Relaxed crystal structures

Ti2IrO6 (P42/mnm), relaxed in r2SCAN:
{"group": "P4_2/mnm", "cell": {"a": 4.613, "c": 8.93}, "sites": [["Ir", "2a", 0, 0, 0], ["Ti", "4e", 0, 0, 0.3307], ["O", "4f", 0.3038, 0.3038, 0], ["O", "8j", 0.3001, 0.3001, 0.3304]]}

Ac2Ir2O7 (Fd-3m), relaxed in r2SCAN:
{"group": "Fd-3m", "origin": 2, "cell": {"a": 10.695}, "sites": [["Ac", "16d", 0.5, 0.5, 0.5], ["Ir", "16c", 0, 0, 0], ["O", "48f", 0.3245, 0.125, 0.125], ["O", "8b", 0.375, 0.375, 0.375]]}

Sr2IrO4 (I41/acd), relaxed in r2SCAN:
{"group": "I4_1/acd", "origin": 2, "cell": {"a": 5.475, "c": 25.923}, "sites": [["Ir", "8a", 0, 0.25, 0.375], ["Sr", "16d", 0, 0.25, 0.5504], ["O", "16d", 0, 0.25, 0.4548], ["O", "16f", 0.1963, 0.4463, 0.125]]}

Nd2Ir2O7 (Fd-3m), relaxed in r2SCAN:
{"group": "Fd-3m", "origin": 2, "cell": {"a": 10.391}, "sites": [["Nd", "16d", 0.5, 0.5, 0.5], ["Ir", "16c", 0, 0, 0], ["O", "48f", 0.3313, 0.125, 0.125], ["O", "8b", 0.375, 0.375, 0.375]]}

Th2Ir2O7 (Fd-3m), relaxed in r2SCAN:
{"group": "Fd-3m", "origin": 2, "cell": {"a": 10.489}, "sites": [["Th", "16d", 0.5, 0.5, 0.5], ["Ir", "16c", 0, 0, 0], ["O", "48f", 0.3463, 0.125, 0.125], ["O", "8b", 0.375, 0.375, 0.375]]}

Nd2Ir2O7 (Cmc21), relaxed in r2SCAN:
{"group": "Cmc2_1", "cell": {"a": 3.945, "b": 25.813, "c": 5.528}, "sites": [["Nd", "4a", 0, 0.2926, 0.32], ["Nd", "4a", 0, 0.4421, 0.7327], ["Ir", "4a", 0.5, 0.3418, 0.7677], ["Ir", "4a", 0.5, 0.4457, 0.2655], ["O", "4a", 0.5, 0.4849, 0.5889], ["O", "4a", 0.5, 0.3786, 0.4384], ["O", "4a", 0.5, 0.4106, 0.944], ["O", "4a", 0.5, 0.2949, 0.0457], ["O", "4a", 0.5, 0.2791, 0.5633], ["O", "4a", 0, 0.3464, 0.7451], ["O", "4a", 0, 0.4575, 0.2882]]}

Nd2Ir2O7 (Imm2), relaxed in r2SCAN:
{"group": "Imm2", "cell": {"a": 7.345, "b": 10.422, "c": 7.309}, "sites": [["Nd", "4c", 0.2472, 0, 0], ["Nd", "4d", 0, 0.2748, 0.1962], ["Ir", "4c", 0.243, 0, 0.465], ["Ir", "4d", 0, 0.2479, 0.7182], ["O", "2a", 0, 0, 0.343], ["O", "2b", 0, 0.5, 0.0853], ["O", "4d", 0, 0.1411, 0.9519], ["O", "4d", 0, 0.3545, 0.4853], ["O", "8e", 0.2041, 0.1294, 0.6581], ["O", "8e", 0.2144, 0.3647, 0.7754]]}

Nd2Ir2O7 (Imm2), no spin, relaxed in r2SCAN:
{"group": "Imm2", "cell": {"a": 7.34, "b": 10.41, "c": 7.31}, "sites": [["Nd", "4c", 0.2467, 0, 0], ["Nd", "4d", 0, 0.2747, 0.1952], ["Ir", "4c", 0.2435, 0, 0.4633], ["Ir", "4d", 0, 0.248, 0.7168], ["O", "2a", 0, 0, 0.3359], ["O", "2b", 0, 0.5, 0.0877], ["O", "4d", 0, 0.1412, 0.9505], ["O", "4d", 0, 0.3549, 0.4838], ["O", "8e", 0.2036, 0.1297, 0.6553], ["O", "8e", 0.2129, 0.3648, 0.7755]]}
